Relaxed point defects in TeS2Se2Mg5 (I-4m2)

Each is one defect in a periodic cell, named by the atoms that it adds and removes. Nearby atoms may have rearranged, and its site needn't be the most stable one. Unless it was free, the lattice is the bulk crystal's, which may come from another functional.

Mg in place of one Se atom (Mg46S18Se17Te9, charge -2), relaxed in r2SCAN+rVV10:
90
Lattice="12.5968 0 0 0 12.5968 0 6.2984 6.2984 14.6655" pbc="T T T"
Te 8.422 0.034 0.027
Te 12.601 0.031 0.029
Te 8.421 8.501 0.03
Te 12.613 4.012 0.128
Te 0.054 8.499 0.065
Mg 8.219 2.263 1.574
Mg 12.677 6.263 1.641
Mg 4.175 2.106 1.71
Mg 4.246 6.256 1.738
Mg 8.449 6.34 1.71
Mg 4.369 10.403 1.667
Mg 8.543 10.57 1.868
Mg 12.715 10.672 1.952
Mg 12.469 1.533 2.476
S 10.243 2.692 2.803
S 10.561 6.499 2.991
S 2.35 10.299 2.997
S 2.234 2.121 3.139
S 6.26 2.105 3.053
S 2.155 6.26 3.053
S 6.361 6.273 3.074
S 6.387 10.476 3.09
S 10.575 10.494 3.237
Mg 2.009 12.445 4.249
Mg 10.594 4.53 4.35
Mg 2.136 4.193 4.399
Mg 6.338 4.174 4.4
Mg 2.164 8.324 4.404
Mg 6.373 8.376 4.404
Mg 6.184 12.591 4.372
Mg 10.606 8.431 4.475
Mg 11.865 12.102 4.754
Mg 10.009 14.155 4.908
Se 4.099 12.548 5.828
Se 8.476 4.102 5.875
Se 4.253 4.19 5.884
Se 12.623 4.15 5.858
Se 8.457 8.346 5.906
Se 4.282 8.35 5.881
Se 12.702 8.378 5.94
Se 8.168 12.625 5.934
Mg 12.258 14.198 6.931
Mg 12.801 10.766 7.216
Mg 12.667 6.238 7.337
Mg 4.258 10.479 7.324
Mg 8.49 10.497 7.346
Mg 4.067 14.642 7.299
Mg 8.446 6.237 7.37
Mg 4.249 6.27 7.362
Mg 8.267 14.65 7.523
Se 14.494 14.608 8.648
Se 6.345 6.27 8.84
Se 10.546 6.26 8.821
Se 14.755 6.251 8.836
Se 6.36 10.479 8.814
Se 10.601 10.487 8.789
Se 14.804 10.45 8.851
Se 6.131 14.701 8.872
Se 10.432 14.672 8.855
Mg 10.52 8.396 10.248
Mg 14.736 12.601 10.227
Mg 14.675 16.673 10.187
Mg 6.333 8.387 10.299
Mg 14.745 8.362 10.296
Mg 6.277 12.572 10.295
Mg 10.462 12.571 10.274
Mg 6.264 16.793 10.341
Mg 10.503 16.758 10.298
S 12.61 12.613 11.51
S 8.435 8.393 11.591
S 12.622 8.358 11.567
S 16.837 8.379 11.611
S 8.362 12.574 11.61
S 16.806 12.604 11.627
S 8.389 16.798 11.6
S 12.623 16.779 11.575
S 16.741 16.765 11.594
Mg 12.56 10.514 12.784
Mg 8.375 6.304 12.944
Mg 12.638 6.27 12.908
Mg 16.832 6.274 12.939
Mg 8.386 14.69 12.917
Mg 12.665 14.671 12.871
Mg 8.312 10.482 12.974
Mg 16.897 10.487 12.975
Mg 16.853 14.694 12.977
Te 14.636 10.641 14.5
Te 10.518 10.483 14.602
Te 10.557 14.613 14.582
Te 10.53 18.86 14.647

Mg in place of one Se atom (Mg46S18Se17Te9, charge +3, atomic moments summing to 0.3 μB), relaxed in r2SCAN+rVV10:
90
Lattice="12.5968 0 0 0 12.5968 0 6.2984 6.2984 14.6655" pbc="T T T"
Te 12.595 12.595 0.02
Te 12.599 4.237 0.108
Mg 4.266 2.14 1.646
Mg 8.336 2.144 1.648
Mg 4.238 10.473 1.642
Mg 8.364 10.478 1.643
Mg 12.599 2.091 1.735
Mg 4.21 6.34 1.686
Mg 8.39 6.344 1.686
Mg 12.599 10.493 1.719
Mg 12.599 6.373 1.773
S 2.146 2.098 3.003
S 10.456 2.099 3.005
S 6.3 6.326 3.022
S 2.115 10.481 3.031
S 6.3 10.533 3.027
S 10.486 10.483 3.033
S 6.3 2.127 3.066
S 2.123 6.354 3.057
S 10.478 6.355 3.056
Mg 2.452 12.591 4.108
Mg 10.149 12.593 4.113
Mg 2.19 4.221 4.272
Mg 10.409 4.223 4.271
Mg 6.3 8.423 4.32
Mg 6.3 4.251 4.362
Mg 2.111 8.416 4.417
Mg 10.487 8.417 4.417
Mg 6.3 12.613 4.356
Se 12.597 4.055 5.634
Se 4.191 4.249 5.843
Se 8.409 4.251 5.844
Se 4.222 8.439 5.825
Se 8.376 8.44 5.826
Se 12.597 8.456 5.921
Se 4.204 12.62 5.88
Se 8.394 12.621 5.882
Mg 12.598 6.136 7.001
Mg 4.212 6.361 7.288
Mg 8.389 6.363 7.289
Mg 4.224 10.493 7.292
Mg 8.378 10.494 7.293
Mg 4.23 14.759 7.295
Mg 8.367 14.761 7.296
Mg 12.595 14.887 7.394
Mg 12.601 11.959 8.179
Mg 12.598 8.707 8.517
Se 10.6 6.448 8.712
Se 14.598 6.446 8.711
Se 6.3 6.345 8.771
Se 6.301 10.522 8.79
Se 10.546 10.491 8.822
Se 14.653 10.491 8.822
Se 6.298 14.724 8.783
Se 10.48 14.675 8.788
Se 14.712 14.67 8.786
Mg 6.299 8.421 10.244
Mg 6.299 12.629 10.237
Mg 6.299 16.84 10.221
Mg 10.495 16.871 10.207
Mg 14.699 16.869 10.205
Mg 10.276 8.39 10.421
Mg 14.92 8.389 10.419
Mg 10.328 12.633 10.376
Mg 14.866 12.631 10.379
S 12.598 8.438 11.336
S 12.597 12.599 11.351
S 12.598 16.833 11.465
S 8.409 16.854 11.505
S 16.785 16.853 11.504
S 8.31 12.622 11.638
S 16.885 12.622 11.638
S 8.284 8.425 11.681
S 16.91 8.425 11.681
Mg 12.598 6.301 12.818
Mg 12.597 10.541 12.785
Mg 12.599 14.724 12.776
Mg 8.364 6.274 12.933
Mg 16.831 6.273 12.93
Mg 8.374 14.783 12.881
Mg 16.823 14.783 12.881
Mg 8.331 10.544 12.99
Mg 16.865 10.544 12.99
Te 10.523 14.695 14.546
Te 14.674 14.699 14.547
Te 10.521 6.317 14.591
Te 14.677 6.323 14.591
Te 10.534 10.537 14.571
Te 14.659 10.541 14.571
Te 6.301 14.724 14.639

Mg in place of one Se atom (Mg46S18Se17Te9, charge -1, atomic moments summing to 0.3 μB), relaxed in r2SCAN+rVV10:
90
Lattice="12.5968 0 0 0 12.5968 0 6.2984 6.2984 14.6655" pbc="T T T"
Te 8.424 0.034 0.023
Te 8.4 8.505 0.045
Te 12.609 4.008 0.147
Te 0.023 8.473 0.054
Mg 4.322 2.135 1.655
Mg 8.371 2.193 1.673
Mg 4.24 6.271 1.748
Mg 12.671 6.279 1.668
Mg 8.419 6.361 1.725
Mg 4.406 10.411 1.653
Mg 8.55 10.587 1.866
Mg 12.735 10.649 1.91
Mg 12.673 1.752 2.102
S 2.338 2.205 3.028
S 10.402 2.409 2.988
S 10.544 6.468 3.002
S 2.367 10.308 2.96
S 6.346 2.097 3.069
S 2.145 6.279 3.061
S 6.349 6.275 3.097
S 6.403 10.491 3.106
S 10.6 10.548 3.221
Mg 2.06 12.536 4.047
Mg 10.636 4.467 4.298
Mg 2.168 4.209 4.392
Mg 6.356 4.165 4.403
Mg 2.176 8.353 4.39
Mg 6.364 8.386 4.41
Mg 10.584 8.456 4.444
Mg 6.186 12.6 4.391
Mg 11.9 12.229 4.627
Mg 9.935 14.244 5.242
Se 12.64 4.135 5.847
Se 4.04 12.559 5.78
Se 8.512 4.04 5.888
Se 4.271 4.187 5.885
Se 8.456 8.345 5.903
Se 4.272 8.358 5.879
Se 12.685 8.412 5.902
Se 8.125 12.644 6.03
Mg 12.347 14.251 7.041
Mg 12.663 6.253 7.308
Mg 4.201 10.497 7.295
Mg 12.653 10.686 7.265
Mg 4.041 14.636 7.275
Mg 8.47 6.229 7.364
Mg 4.257 6.275 7.356
Mg 8.429 10.474 7.375
Mg 8.148 14.651 7.658
Se 14.488 14.602 8.661
Se 6.358 6.252 8.827
Se 10.564 6.259 8.814
Se 14.746 6.258 8.806
Se 6.29 10.47 8.812
Se 10.539 10.486 8.815
Se 14.73 10.473 8.803
Se 6.023 14.686 8.947
Se 10.402 14.657 8.856
Mg 14.717 12.586 10.238
Mg 14.654 16.693 10.179
Mg 6.318 8.373 10.284
Mg 10.528 8.383 10.262
Mg 14.728 8.376 10.256
Mg 6.235 12.535 10.331
Mg 10.45 12.565 10.316
Mg 10.506 16.755 10.291
Mg 6.234 16.805 10.367
S 12.612 12.599 11.535
S 8.425 8.382 11.578
S 12.634 8.368 11.568
S 16.814 8.381 11.59
S 8.334 12.55 11.623
S 8.386 16.772 11.579
S 12.617 16.775 11.571
S 16.703 16.764 11.597
S 16.763 12.567 11.659
Mg 12.619 10.503 12.825
Mg 8.41 6.281 12.902
Mg 12.645 6.273 12.898
Mg 16.792 6.277 12.908
Mg 8.369 14.677 12.92
Mg 12.654 14.672 12.879
Mg 8.332 10.448 12.974
Mg 16.863 10.452 12.987
Mg 16.813 14.685 12.973
Te 6.311 6.275 14.613
Te 10.538 10.517 14.582
Te 14.674 10.586 14.609
Te 10.541 14.619 14.582
Te 10.537 18.868 14.633

Mg in place of one Te atom (Mg46S18Se18Te8, charge +4), relaxed in r2SCAN+rVV10:
90
Lattice="12.5968 0 0 0 12.5968 0 6.2984 6.2984 14.6655" pbc="T T T"
Te 8.358 4.202 0.031
Te 8.38 8.375 0.01
Te 8.399 12.568 0.034
Te 12.549 3.863 0.069
Mg 8.411 2.109 1.749
Mg 12.571 6.256 1.746
Mg 4.496 1.995 1.759
Mg 4.207 6.296 1.812
Mg 8.361 6.304 1.778
Mg 4.147 10.376 1.763
Mg 8.324 10.431 1.772
Mg 12.528 10.126 2.045
Mg 12.541 2.621 2.615
S 2.245 2.05 2.918
S 2.075 6.254 3.031
S 6.283 6.265 3.101
S 10.482 6.254 3.055
S 2.074 10.417 3.08
S 6.226 10.475 3.057
S 10.413 10.456 3.108
S 6.398 2.069 3.159
S 10.348 2.092 3.24
Mg 2.262 4.23 4.403
Mg 10.416 8.327 4.434
Mg 6.253 8.37 4.415
Mg 2.141 12.528 4.353
Mg 6.292 12.526 4.433
Mg 6.323 4.212 4.462
Mg 10.335 4.259 4.5
Mg 2.079 8.303 4.459
Mg 10.429 12.527 4.469
Se 12.62 4.138 5.685
Se 12.624 12.551 5.739
Se 4.176 12.556 5.838
Se 4.238 4.192 5.923
Se 12.532 8.318 5.868
Se 4.169 8.352 5.888
Se 8.343 8.358 5.896
Se 8.351 12.547 5.893
Se 8.346 4.253 6.013
Mg 12.65 14.634 7.208
Mg 4.171 10.466 7.334
Mg 8.341 10.464 7.343
Mg 12.603 10.476 7.269
Mg 4.154 14.641 7.311
Mg 8.35 14.656 7.328
Mg 12.533 6.231 7.356
Mg 4.173 6.295 7.403
Mg 8.329 6.345 7.466
Se 10.547 14.636 8.636
Se 10.489 10.556 8.735
Se 14.623 6.236 8.833
Se 6.265 10.483 8.831
Se 14.658 10.469 8.788
Se 14.66 14.639 8.778
Se 6.24 14.659 8.754
Se 6.254 6.332 8.948
Se 10.39 6.335 9.093
Mg 14.618 8.385 10.22
Mg 6.222 12.61 10.22
Mg 10.53 12.636 10.199
Mg 10.567 16.578 10.185
Mg 6.227 16.718 10.202
Mg 14.631 16.704 10.244
Mg 6.224 8.458 10.322
Mg 10.583 8.623 10.281
Mg 14.674 12.556 10.255
S 8.389 16.632 11.419
S 8.375 12.759 11.471
S 16.722 8.375 11.601
S 16.778 12.532 11.608
S 12.571 12.579 11.573
S 16.759 16.709 11.569
S 12.558 16.769 11.622
S 12.58 8.383 11.659
Mg 9.025 6.257 11.791
S 8.365 8.582 11.772
Mg 16.425 6.227 12.627
Mg 12.556 6.266 12.935
Mg 12.623 10.515 12.881
Mg 16.676 10.457 12.898
Mg 8.345 10.904 12.897
Mg 16.725 14.623 12.904
Mg 8.414 14.734 12.936
Mg 12.61 14.652 12.907
Mg 8.457 8.424 14.472
Te 10.123 18.8 14.52
Te 18.865 14.688 14.64
Te 10.459 10.445 14.662
Te 10.506 14.626 14.653

One interstitial Mg atom (Mg91S36Se36Te18, charge +2), relaxed in r2SCAN+rVV10:
181
Lattice="-12.5968 -12.5968 0 -2.0995 -10.4973 14.6655 -16.7957 8.3979 0" pbc="T T T"
Te -25.229 -4.193 0.009
Te -8.37 -4.201 0.014
Te -12.582 -0.007 0.008
Te -8.363 0.009 0.017
Te -4.164 -0.032 0.002
Te -0.036 -0.037 0
Te -16.831 4.231 0
Te -12.636 4.189 0.017
Te -8.418 4.205 0.003
Mg -25.095 -6.297 1.743
Mg -20.969 -6.286 1.746
Mg -16.793 -6.31 1.738
Mg -12.596 -6.318 1.747
Mg -20.999 -2.083 1.74
Mg -16.806 -2.096 1.736
Mg -12.632 -2.115 1.749
Mg -8.496 -2.098 1.749
Mg -16.796 -10.465 1.787
Mg -12.597 -10.47 1.786
Mg -8.41 -6.31 1.755
Mg -25.184 -2.089 1.752
Mg -20.994 2.069 1.784
Mg -16.795 2.067 1.785
Mg -12.589 2.084 1.761
Mg -8.41 2.116 1.76
Mg -4.456 -2.1 1.885
Mg -16.529 6.296 1.882
S -2.093 -2.1 2.832
S -18.895 -10.499 3.076
S -14.696 -10.491 3.07
S -10.495 -10.506 3.074
S -23.048 -6.296 3.097
S -18.881 -6.299 3.073
S -14.698 -6.306 3.063
S -10.5 -6.31 3.076
S -6.299 -6.296 3.073
S -23.092 -2.096 3.074
S -18.902 -2.096 3.062
S -14.723 -2.107 3.073
S -10.55 -2.104 3.091
S -18.895 2.093 3.069
S -14.698 2.104 3.081
S -10.499 2.103 3.089
S -27.136 -6.294 3.17
S -6.448 -2.099 3.164
Mg -14.687 -12.599 4.333
Mg -2.095 -4.197 4.332
Mg -18.941 -12.558 4.44
Mg -10.442 -12.556 4.449
Mg -27.235 -8.432 4.444
Mg -23.074 -8.398 4.408
Mg -18.891 -8.386 4.396
Mg -14.7 -8.377 4.404
Mg -10.495 -8.399 4.399
Mg -6.299 -8.404 4.395
Mg -23.068 -4.189 4.397
Mg -18.891 -4.196 4.381
Mg -14.714 -4.208 4.387
Mg -10.532 -4.211 4.393
Mg -6.348 -4.238 4.438
Mg -18.899 -0.021 4.398
Mg -14.714 -0.019 4.391
Mg -10.522 -0.001 4.399
Se -16.774 -12.624 5.797
Se -12.604 -12.615 5.812
Se -29.4 -8.366 5.802
Se -4.182 -4.17 5.798
Se -21.031 -12.593 5.879
Se -25.153 -8.398 5.905
Se -20.98 -8.392 5.877
Se -16.798 -8.394 5.868
Se -12.598 -8.409 5.856
Se -8.393 -8.411 5.866
Se -25.145 -4.187 5.899
Se -20.978 -4.191 5.871
Se -16.809 -4.201 5.868
Se -12.623 -4.215 5.862
Se -8.443 -4.208 5.871
Se -20.996 0.003 5.864
Se -16.81 -0.004 5.867
Se -12.622 -0.011 5.856
Mg -16.787 -14.694 7.321
Mg -12.59 -14.692 7.325
Mg -25.203 -10.524 7.339
Mg -21 -10.495 7.341
Mg -16.765 -10.521 7.298
Mg -12.598 -10.511 7.319
Mg -20.986 -6.289 7.339
Mg -16.811 -6.292 7.348
Mg -12.611 -6.31 7.337
Mg -8.432 -6.305 7.332
Mg -4.192 -6.272 7.299
Mg -20.99 -2.095 7.339
Mg -16.813 -2.109 7.346
Mg -12.616 -2.113 7.33
Mg -8.419 -2.105 7.34
Mg -16.793 2.124 7.297
Mg -8.373 -10.491 7.37
Mg -25.164 -6.288 7.366
Se -18.891 -14.698 8.775
Se -14.688 -14.682 8.79
Se -10.492 -14.695 8.802
Se -27.31 -10.49 8.803
Se -23.105 -10.536 8.8
Se -18.867 -10.537 8.763
Se -14.689 -10.507 8.8
Se -10.498 -10.505 8.803
Se -14.711 -6.307 8.816
Se -10.516 -6.313 8.819
Se -6.302 -6.262 8.759
Se -2.091 -6.25 8.767
Se -14.713 -2.101 8.814
Se -10.519 -2.119 8.806
Se -6.265 -10.507 8.864
Se -23.058 -6.282 8.864
Se -18.913 -6.284 8.857
Se -18.916 -2.11 8.855
Mg -18.845 -8.45 10.215
Mg -23.133 -8.443 10.231
Mg -6.335 -8.341 10.221
Mg -18.855 0.055 10.215
Mg -18.904 -16.781 10.257
Mg -14.69 -16.77 10.268
Mg -27.297 -12.594 10.267
Mg -23.105 -12.627 10.276
Mg -18.884 -12.615 10.259
Mg -14.687 -12.596 10.28
Mg -10.516 -12.598 10.267
Mg -27.301 -8.395 10.272
Mg -14.688 -8.409 10.273
Mg -10.516 -8.407 10.279
Mg -23.089 -4.196 10.333
Mg -18.895 -4.197 10.326
Mg -14.684 -4.203 10.266
Mg -10.514 -4.209 10.28
S -20.985 -8.554 11.492
S -4.196 -8.24 11.493
S -20.998 -16.815 11.575
S -16.798 -16.752 11.566
S -12.596 -16.79 11.591
S -29.405 -12.592 11.592
S -25.206 -12.599 11.59
S -20.99 -12.646 11.566
S -16.792 -12.585 11.581
S -12.59 -12.597 11.604
S -8.401 -12.597 11.596
S -25.191 -8.396 11.594
S -16.798 -8.399 11.594
S -12.603 -8.404 11.604
S -8.394 -8.403 11.586
S -16.796 -4.197 11.6
S -12.611 -4.204 11.605
S -20.991 -4.197 11.836
Mg -4.199 -10.228 12.782
Mg -20.992 -6.566 12.778
Mg -12.591 -18.883 12.912
Mg -16.801 -18.797 12.92
Mg -25.217 -14.697 12.917
Mg -21.005 -14.729 12.909
Mg -16.793 -14.671 12.914
Mg -12.583 -14.697 12.924
Mg -8.431 -14.695 12.883
Mg -20.989 -10.598 12.915
Mg -25.206 -10.508 12.91
Mg -16.773 -10.504 12.915
Mg -12.579 -10.499 12.928
Mg -8.426 -10.498 12.881
Mg -16.768 -6.298 12.879
Mg -12.622 -6.304 12.924
Mg -8.426 -6.297 12.911
Mg -16.771 -2.096 12.879
Te -23.094 -10.465 14.65
Te -18.911 -18.927 14.65
Te -14.697 -18.928 14.656
Te -10.5 -18.895 14.664
Te -23.11 -14.682 14.658
Te -18.902 -14.702 14.656
Te -14.69 -14.715 14.664
Te -18.886 -10.471 14.653
Te -23.06 -6.265 14.662
Mg -20.993 -4.199 14.653
